Relaxed structures: Hf8C5N3

One point defect at a time was put into Hf8C5N3: C vacancy (site 1 of 3); N vacancy; Hf vacancy (next to 3 C and 3 N). The perfect cell has 32 atoms. Its lattice was held, and the atoms relaxed.

A neutral C vacancy (site 1 of 3) in Hf8C5N3 (R-3m), 32-atom cell, relaxed in r2SCAN:
{"group": "R-3m", "cell": {"a": 6.505, "c": 31.87}, "sites": [["C", "3b", 0, 0, 0.5], ["C", "6c", 0, 0, 0.2512], ["C", "18h", 0.0015, 0.5008, 0.7498], ["Hf", "6c", 0, 0, 0.1232], ["Hf", "6c", 0, 0, 0.3752], ["Hf", "18h", 0.0022, 0.5011, 0.1249], ["Hf", "18h", 0.0074, 0.5037, 0.3759], ["N", "9d", 0, 0.5, 0.5], ["N", "9e", 0, 0.5, 0]]}

A neutral C vacancy (site 1 of 3) in Hf8C5N3 (R-3m), 32-atom cell, relaxed in PBEsol:
{"group": "R-3m", "cell": {"a": 6.466, "c": 31.665}, "sites": [["C", "3b", 0, 0, 0.5], ["C", "6c", 0, 0, 0.2512], ["C", "18h", 0.0016, 0.5008, 0.7497], ["Hf", "6c", 0, 0, 0.1234], ["Hf", "6c", 0, 0, 0.375], ["Hf", "18h", 0.0018, 0.5009, 0.125], ["Hf", "18h", 0.0074, 0.5037, 0.3759], ["N", "9d", 0, 0.5, 0.5], ["N", "9e", 0, 0.5, 0]]}

A neutral N vacancy in Hf8C5N3 (R-3m), 32-atom cell, relaxed in r2SCAN:
{"group": "C2/m", "cell": {"a": 11.267, "b": 6.505, "c": 11.268, "beta": 109.47}, "sites": [["C", "2a", 0, 0, 0], ["C", "2d", 0, 0.5, 0.5], ["C", "4i", 0.2495, 0.5, 0.7485], ["C", "4i", 0.2496, 0, 0.7501], ["C", "8j", 0.0002, 0.2499, 0.7504], ["Hf", "4i", 0.123, 0, 0.8716], ["Hf", "4i", 0.1237, 0.5, 0.8728], ["Hf", "4i", 0.1242, 0.5, 0.3756], ["Hf", "4i", 0.1281, 0, 0.3716], ["Hf", "8j", 0.1245, 0.2501, 0.1254], ["Hf", "8j", 0.1278, 0.2557, 0.6277], ["N", "2b", 0, 0.5, 0], ["N", "4e", 0.25, 0.25, 0], ["N", "4f", 0.25, 0.25, 0.5]]}

A neutral N vacancy in Hf8C5N3 (R-3m), 32-atom cell, relaxed in PBEsol:
{"group": "C2/m", "cell": {"a": 11.199, "b": 6.466, "c": 11.196, "beta": 109.48}, "sites": [["C", "2a", 0, 0, 0], ["C", "2d", 0, 0.5, 0.5], ["C", "4i", 0.2494, 0, 0.7499], ["C", "4i", 0.2495, 0.5, 0.7484], ["C", "8j", 0.0002, 0.2497, 0.7501], ["Hf", "4i", 0.1233, 0, 0.8721], ["Hf", "4i", 0.124, 0.5, 0.8736], ["Hf", "4i", 0.1245, 0.5, 0.3758], ["Hf", "4i", 0.1281, 0, 0.3716], ["Hf", "8j", 0.1244, 0.2504, 0.1249], ["Hf", "8j", 0.1279, 0.2555, 0.6278], ["N", "2b", 0, 0.5, 0], ["N", "4e", 0.25, 0.25, 0], ["N", "4f", 0.25, 0.25, 0.5]]}

A neutral Hf vacancy (next to 3 C and 3 N) in Hf8C5N3 (R-3m), 32-atom cell, relaxed in r2SCAN:
{"group": "R3m", "cell": {"a": 6.505, "c": 31.87}, "sites": [["C", "3a", 0, 0, 0.0005], ["C", "3a", 0, 0, 0.2493], ["C", "3a", 0, 0, 0.4992], ["C", "3a", 0, 0, 0.7505], ["C", "9b", 0.0027, 0.5013, 0.2506], ["C", "9b", 0.1728, 0.3456, 0.0814], ["Hf", "3a", 0, 0, 0.3757], ["Hf", "3a", 0, 0, 0.6243], ["Hf", "3a", 0, 0, 0.8752], ["Hf", "9b", 0.0013, 0.5006, 0.6246], ["Hf", "9b", 0.0015, 0.5007, 0.1246], ["Hf", "9b", 0.0057, 0.5029, 0.873], ["Hf", "9b", 0.1707, 0.3414, 0.7109], ["N", "9b", 0.0174, 0.5087, 0.5031], ["N", "9b", 0.1672, 0.3344, 0.3322]]}

A neutral Hf vacancy (next to 3 C and 3 N) in Hf8C5N3 (R-3m), 32-atom cell, relaxed in PBEsol:
{"group": "R3m", "cell": {"a": 6.466, "c": 31.665}, "sites": [["C", "3a", 0, 0, 0.0004], ["C", "3a", 0, 0, 0.2494], ["C", "3a", 0, 0, 0.4992], ["C", "3a", 0, 0, 0.7504], ["C", "9b", 0.0027, 0.5013, 0.2505], ["C", "9b", 0.172, 0.344, 0.0817], ["Hf", "3a", 0, 0, 0.3756], ["Hf", "3a", 0, 0, 0.6244], ["Hf", "3a", 0, 0, 0.8752], ["Hf", "9b", 0.0008, 0.5004, 0.1247], ["Hf", "9b", 0.001, 0.5005, 0.6247], ["Hf", "9b", 0.0054, 0.5027, 0.873], ["Hf", "9b", 0.1701, 0.3402, 0.7106], ["N", "9b", 0.0161, 0.508, 0.5027], ["N", "9b", 0.1671, 0.3341, 0.3324]]}
